Relaxed structures: Fdd2 Sr3P4(100) on P63/mmc MoSe2(0001)

1 cell of Sr3P4(100) on 5 of MoSe2(0001), with [001] along [1-100]; the film is strained by −1.8% and −4.6% in the plane and +2.2% along its normal. The learned potential PET-MAD placed the film on the substrate, for up to three pairs of terminations. DFT then relaxed up to 6 Å on each side of the interface, with the rest of the substrate held and the rest of the film rigid, and the same atoms of each slab alone.

The interface (20 Mo, 28 P, 40 Se and 21 Sr atoms), relaxed in r2SCAN+rVV10:
109
Lattice="0 5.733 0 -8.2749 -2.8665 0 0 0 64" pbc="T T F"
Se -6.615 -1.911 6.676
Se -8.27 0.955 6.676
Se -4.96 0.955 6.676
Se -1.65 0.955 6.676
Se -3.305 3.822 6.676
Mo -8.272 -0.956 8.33
Mo -4.962 -0.956 8.33
Mo -6.617 1.91 8.33
Mo -3.307 1.91 8.33
Mo -1.652 4.777 8.33
Se -6.617 -1.912 9.979
Se -8.273 0.954 9.979
Se -4.963 0.954 9.979
Se -1.653 0.954 9.979
Se -3.308 3.821 9.979
Se -4.965 -0.956 13.264
Se -6.62 1.911 13.264
Se -3.31 1.911 13.264
Se 0 1.911 13.264
Se -1.655 4.777 13.264
Mo -6.62 -1.911 14.923
Mo -4.965 0.956 14.923
Mo -1.655 0.956 14.923
Mo -3.31 3.822 14.923
Mo 0 3.822 14.923
Se -4.965 -0.956 16.582
Se -6.62 1.911 16.582
Se -3.31 1.911 16.582
Se 0 1.911 16.582
Se -1.655 4.777 16.582
Se -6.62 -1.911 19.827
Se -4.965 0.956 19.827
Se -1.655 0.956 19.827
Se -3.31 3.822 19.827
Se 0 3.822 19.827
Mo -4.965 -0.956 21.486
Mo -6.62 1.911 21.486
Mo -3.31 1.911 21.486
Mo 0 1.911 21.486
Mo -1.655 4.777 21.486
Se -6.62 -1.911 23.145
Se -4.965 0.956 23.145
Se -1.655 0.956 23.145
Se -3.31 3.822 23.145
Se 0 3.822 23.145
Se -8.27 -0.955 26.342
Se -4.963 -0.972 26.361
Se -6.617 1.907 26.363
Se -3.311 1.904 26.357
Se -1.652 4.774 26.361
Mo -6.632 -1.903 28.017
Mo -8.271 0.942 28.013
Mo -4.958 0.932 28.016
Mo -1.642 0.972 28.007
Mo -3.31 3.808 28.024
Se -4.964 -0.972 29.683
Se -6.61 1.914 29.669
Se -3.309 1.888 29.677
Se -0.004 1.893 29.706
Se -1.647 4.799 29.661
Sr -0.07 3.869 32.329
P -2.877 3.639 32.527
P -5.585 0.718 32.882
Sr -2.658 0.785 33.116
Sr -5.579 3.593 33.608
P -2.257 3.698 34.614
P -4.997 0.847 34.97
P -0.735 5.294 35.113
P -6.384 -0.595 36.022
Sr -0.963 2.248 36.855
Sr -3.465 -0.651 37.075
Sr -6.506 2.251 37.089
P -6.405 -0.657 38.227
P -3.584 2.191 38.454
P -7.72 0.756 39.308
P -2.261 0.783 39.528
Sr -7.684 -2.072 40.643
Sr -2.256 3.658 40.703
Sr -5.066 0.805 40.768
P -2.198 0.787 41.86
P -5.048 3.649 42.107
P -0.911 2.213 42.955
P -6.335 2.215 43.195
Sr -0.929 5.099 44.283
Sr -6.397 -0.645 44.353
Sr -3.549 2.227 44.418
P -6.405 2.209 45.522
P -3.584 -0.675 45.748
P -7.72 -2.11 46.603
P -2.261 3.649 46.822
Sr -7.684 0.795 47.937
Sr -2.256 0.792 47.997
Sr -5.066 3.671 48.062
P -2.198 3.653 49.154
P -5.048 0.782 49.402
P -0.911 5.079 50.249
P -6.335 -0.651 50.49
Sr -6.329 2.207 51.622
Sr -1.048 2.278 51.588
Sr -3.522 -0.624 51.742
P -6.401 -0.688 52.719
P -3.806 2.669 53.605
P -7.728 0.629 53.882
P -2.41 0.978 54.031
Sr -7.844 -2.346 54.729
Sr -5.01 0.361 55.192
Sr -1.627 3.248 56.166
P -2.428 0.395 56.316
P -0.573 0.479 57.385

The strained slab of Fdd2 Sr3P4(100) alone (28 P and 21 Sr atoms), relaxed in r2SCAN+rVV10:
49
Lattice="0 5.733 0 -8.2749 -2.8665 0 0 0 38.4" pbc="T T F"
P -2.125 3.572 6.72
P -5.177 0.748 6.902
Sr -2.286 0.687 7.49
Sr -4.933 3.634 7.656
Sr -7.799 0.642 7.901
P -2.231 3.617 8.962
P -4.931 0.859 9.117
P -0.863 5.188 9.875
P -6.301 -0.689 10.188
Sr -6.396 2.222 11.328
Sr -0.944 2.23 11.268
Sr -3.498 -0.66 11.372
P -6.396 -0.663 12.49
P -3.575 2.185 12.716
P -7.711 0.75 13.571
P -2.252 0.777 13.791
Sr -7.675 -2.078 14.905
Sr -5.057 0.799 15.031
Sr -2.247 3.652 14.965
P -2.189 0.781 16.122
P -5.039 3.643 16.37
P -0.902 2.207 17.217
P -6.326 2.209 17.458
Sr -0.921 5.093 18.545
Sr -6.388 -0.651 18.615
Sr -3.54 2.221 18.681
P -6.396 2.203 19.784
P -3.575 -0.681 20.011
P -7.711 -2.116 20.865
P -2.252 3.643 21.085
Sr -7.675 0.788 22.2
Sr -2.247 0.785 22.26
Sr -5.057 3.665 22.325
P -2.189 3.647 23.417
P -5.039 0.776 23.664
P -0.902 5.073 24.512
P -6.326 -0.658 24.752
Sr -6.32 2.201 25.885
Sr -1.039 2.272 25.851
Sr -3.513 -0.63 26.005
P -6.392 -0.694 26.982
P -3.797 2.663 27.868
P -7.719 0.623 28.145
P -2.401 0.972 28.293
Sr -7.835 -2.352 28.991
Sr -5.001 0.355 29.455
Sr -1.618 3.242 30.429
P -2.419 0.389 30.579
P -0.564 0.473 31.648
